Relaxed crystal structures

MgCdPo2 (R3m), relaxed in r2SCAN:
{"group": "R3m", "cell": {"a": 4.741, "c": 23.155}, "sites": [["Mg", "3a", 0, 0, 0], ["Cd", "3a", 0, 0, 0.4985], ["Po", "3a", 0, 0, 0.3723], ["Po", "3a", 0, 0, 0.8754]]}
